Relaxed structures: I-42d AgGaTe2(110) on Fm-3m BaF2(110)

1 cell of AgGaTe2(110) on 2 of BaF2(110), with [1-1-1] along [1-1-2]; the film is strained by +2.0% and −2.6% in the plane and −0.1% along its normal. The learned potential PET-MAD placed the film on the substrate, for up to three pairs of terminations. DFT then relaxed up to 6 Å on each side of the interface, with the rest of the substrate held and the rest of the film rigid, and the same atoms of each slab alone.

The interface (10 Ag, 18 Ba, 36 F, 10 Ga and 20 Te atoms), relaxed in r2SCAN+rVV10:
94
Lattice="4.3524 6.1552 0 -4.3524 6.1552 0 0 0 53.76" pbc="T T F"
F -2.175 4.73 6.544
F 2.177 4.73 6.544
Ba -0.001 6.155 6.632
Ba 4.351 6.155 6.632
F -2.176 7.579 6.554
F 2.176 7.579 6.554
Ba 2.174 3.079 8.609
Ba 2.174 9.234 8.609
F 0 1.529 8.689
F -0.001 4.629 8.688
F 0 7.684 8.689
F -0.001 10.784 8.688
F -2.175 4.61 10.851
F 2.177 4.61 10.851
Ba -0.002 6.156 10.883
Ba 4.351 6.156 10.883
F -2.177 7.7 10.851
F 2.175 7.7 10.851
F 0 1.539 13.049
Ba -2.176 3.078 13.049
Ba 2.176 3.078 13.049
F 0 4.616 13.049
F 0 7.694 13.049
F 0 10.772 13.049
Ba 0 0 15.225
F -2.176 4.616 15.225
F 2.176 4.616 15.225
Ba 0 6.155 15.225
F -2.176 7.694 15.225
F 2.176 7.694 15.225
F 0 1.539 17.402
Ba -2.176 3.078 17.402
Ba 2.176 3.078 17.402
F 0 4.616 17.402
F 0 7.694 17.402
F 0 10.772 17.402
F -2.179 4.612 19.581
F 2.174 4.61 19.582
Ba 0.008 6.157 19.583
Ba 4.34 6.156 19.591
F -2.179 7.69 19.614
F 2.175 7.7 19.568
Ba -2.185 3.109 21.718
F -0.044 4.598 21.719
F 0.033 10.763 21.728
Ba 2.173 3.073 21.817
F 0.093 7.66 21.833
F -0.1 1.504 21.852
F 2.187 4.974 23.518
F -2.222 4.623 23.787
F -2.151 7.553 23.786
Ba -4.286 6.102 23.942
Ba -0.095 6.064 23.905
F 2.047 7.226 25.09
Te 0.115 3.246 26.047
Te 0.132 9.601 26.578
Ga 2.336 8.189 26.691
Ag -2.168 8.224 27.255
Ag 0.342 4.405 28.525
Te 2.318 6.401 28.634
Ga 0.099 11.026 28.766
Te -1.958 6.148 28.926
Te 0.081 9.444 30.873
Te 0.273 3.218 31.04
Ga -1.967 7.81 30.978
Ag 2.329 7.842 30.984
Te -1.907 6.306 33.12
Ga 0.204 4.752 33.202
Ag 0.197 10.884 33.209
Te 2.308 6.317 33.278
Te 0.132 3.239 35.358
Ag -1.975 7.812 35.427
Ga 2.384 7.827 35.436
Te 0.274 9.384 35.517
Te 2.445 6.306 37.586
Ag 0.197 4.729 37.675
Te -2.044 6.317 37.744
Ga 0.204 10.907 37.668
Te 0.133 9.394 39.824
Ga -1.968 7.827 39.902
Ag 2.377 7.812 39.893
Te 0.274 3.229 39.984
Ga 0.204 4.752 42.134
Te -1.907 6.306 42.052
Ag 0.197 10.884 42.142
Te 2.308 6.317 42.21
Te 0.193 3.146 44.213
Ga 2.326 7.907 44.337
Te 0.122 9.343 44.439
Ag -2.03 7.427 44.618
Ag 0.01 5.254 45.907
Ga 0.314 11.432 45.985
Te 2.438 6.495 46.534
Te -2.11 6.357 47.168

The strained slab of I-42d AgGaTe2(110) alone (10 Ag, 10 Ga and 20 Te atoms), relaxed in r2SCAN+rVV10:
40
Lattice="4.3524 6.1552 0 -4.3524 6.1552 0 0 0 34.56" pbc="T T F"
Te 0.045 3.25 6.651
Te 0.235 9.595 7.329
Ag -2.186 8.371 7.947
Ga 2.474 8.381 7.878
Ag 0.12 4.337 9.179
Te 2.253 6.293 9.402
Ga 0.113 11.021 9.504
Te -2.01 6.254 9.627
Te 0.097 9.452 11.627
Ga -1.967 7.832 11.725
Ag 2.334 7.832 11.705
Te 0.264 3.244 11.768
Ga 0.183 4.765 13.946
Te -1.928 6.319 13.865
Te 2.287 6.33 14.023
Ag 0.176 10.897 13.954
Te 0.111 3.252 16.102
Ag -1.997 7.825 16.172
Ga 2.363 7.84 16.181
Te 0.253 9.398 16.262
Te 2.424 6.319 18.331
Ag 0.176 4.742 18.42
Ga 0.183 10.92 18.413
Te -2.066 6.33 18.489
Ga -1.989 7.84 20.647
Ag 2.356 7.825 20.638
Te 0.111 9.407 20.569
Te 0.253 3.242 20.728
Te -1.928 6.319 22.797
Ga 0.183 4.765 22.879
Ag 0.176 10.897 22.887
Te 2.287 6.33 22.955
Te 0.171 3.159 24.957
Ga 2.304 7.92 25.082
Te 0.101 9.356 25.184
Ag -2.051 7.44 25.363
Ag -0.012 5.267 26.652
Ga 0.292 11.445 26.73
Te 2.416 6.508 27.279
Te -2.131 6.37 27.913
